Relaxed surfaces of NiScPt6 (Fm-3m)

Miller indices refer to the conventional cell with roughly a = 7.8 Å. A slab's termination, or an adsorbate's site, needn't be the most stable one. Unless it was free, the lattice is the bulk crystal's, which may come from another functional.

A (111) slab (2 Ni, 12 Pt and 2 Sc atoms, net moment 2.2 μB), relaxed in RPBE with the first 8 atoms held:
16
Lattice="5.622 0 0 -2.811 4.8688 0 0 0 21.7856" pbc="T T F"
Sc 0 0 6.066
Pt -1.373 2.453 6.253
Pt 1.373 2.453 6.253
Pt 0 4.831 6.253
Pt 1.406 0.811 8.495
Pt 4.217 0.811 8.495
Ni 0 3.246 8.495
Pt 2.811 3.246 8.495
Pt 0 1.629 10.754
Pt -1.4 4.054 10.754
Pt 1.4 4.054 10.754
Sc 2.811 1.623 10.876
Ni 0 0 12.909
Pt 2.811 0.011 13.072
Pt 1.415 2.429 13.072
Pt 4.207 2.429 13.072

A (111) slab with H added as an adsorbate (1 H, 2 Ni, 12 Pt and 2 Sc atoms, net moment 3.3 μB), relaxed in RPBE with the first 8 atoms held:
17
Lattice="5.622 0 0 -2.811 4.8688 0 0 0 21.7856" pbc="T T F"
Pt 2.811 0.019 6.217
Pt 1.422 2.425 6.217
Pt 4.2 2.425 6.217
Ni 0 0 6.346
Pt 0 1.623 8.495
Sc 2.811 1.623 8.495
Pt -1.406 4.057 8.495
Pt 1.406 4.057 8.495
Pt 1.392 0.816 10.779
Pt 4.23 0.816 10.779
Ni 0 3.248 10.755
Pt 2.811 3.261 10.807
Pt 0 4.819 12.986
Pt -1.402 2.445 13.07
Pt 1.402 2.445 13.07
Sc 2.811 4.846 13.187
H 0 2.184 14.162

A (111) slab with H added as an adsorbate (1 H, 2 Ni, 12 Pt and 2 Sc atoms, net moment 3 μB), relaxed in RPBE with the first 8 atoms held:
17
Lattice="5.622 0 0 -2.811 4.8688 0 0 0 21.7856" pbc="T T F"
Sc 0 0 6.066
Pt -1.373 2.453 6.253
Pt 1.373 2.453 6.253
Pt 0 4.831 6.253
Pt 1.406 0.811 8.495
Pt 4.217 0.811 8.495
Ni 0 3.246 8.495
Pt 2.811 3.246 8.495
Pt -0.003 1.631 10.751
Pt -1.399 4.051 10.751
Pt 1.397 4.052 10.763
Sc 2.805 1.619 10.891
Ni 2.782 4.852 12.905
Pt 4.212 2.432 13.067
Pt 1.412 2.462 13.12
Pt 0.027 4.86 13.12
H 1.661 0.959 14.034

A (111) slab with H added as an adsorbate (1 H, 2 Ni, 12 Pt and 2 Sc atoms, net moment 3.1 μB), relaxed in RPBE with the first 8 atoms held:
17
Lattice="5.622 0 0 -2.811 4.8688 0 0 0 21.7856" pbc="T T F"
Pt 2.811 0.019 6.217
Pt 1.422 2.425 6.217
Pt 4.2 2.425 6.217
Ni 0 0 6.346
Pt 0 1.623 8.495
Sc 2.811 1.623 8.495
Pt -1.406 4.057 8.495
Pt 1.406 4.057 8.495
Pt 1.362 0.832 10.8
Pt 4.205 0.813 10.775
Ni -0.005 3.244 10.753
Pt 2.765 3.266 10.803
Pt -1.365 2.46 12.98
Pt -0.008 4.805 12.979
Pt 1.398 2.425 13.149
Sc 2.807 4.86 13.21
H 1.244 2.489 14.719

A (111) slab with OH added as an adsorbate (1 H, 2 Ni, 1 O, 12 Pt and 2 Sc atoms, net moment 2.4 μB), relaxed in RPBE with the first 8 atoms held:
18
Lattice="5.622 0 0 -2.811 4.8688 0 0 0 21.7856" pbc="T T F"
Pt 2.811 0.019 6.217
Pt 1.422 2.425 6.217
Pt 4.2 2.425 6.217
Ni 0 0 6.346
Pt 0 1.623 8.495
Sc 2.811 1.623 8.495
Pt -1.406 4.057 8.495
Pt 1.406 4.057 8.495
Ni -0.001 3.249 10.739
Pt 1.391 0.8 10.765
Pt 4.237 0.806 10.767
Pt 2.808 3.265 10.762
Pt -1.378 2.468 12.964
Pt 1.367 2.459 12.961
Pt 0.001 4.837 12.965
Sc -0.006 0.015 13.814
O -0.03 0.088 15.669
H -0.171 0.473 16.542

A (111) slab (2 Ni, 12 Pt and 2 Sc atoms, net moment 2.9 μB), relaxed in RPBE with the first 8 atoms held:
16
Lattice="5.622 0 0 -2.811 4.8688 0 0 0 21.7856" pbc="T T F"
Pt 2.811 0.019 6.217
Pt 1.422 2.425 6.217
Pt 4.2 2.425 6.217
Ni 0 0 6.346
Pt 0 1.623 8.495
Sc 2.811 1.623 8.495
Pt -1.406 4.057 8.495
Pt 1.406 4.057 8.495
Pt 1.394 0.805 10.781
Pt 4.228 0.805 10.781
Ni 0 3.246 10.769
Pt 2.811 3.259 10.781
Pt -1.373 2.454 13.016
Pt 1.373 2.454 13.016
Pt 0 4.832 13.016
Sc 0 0.001 13.218
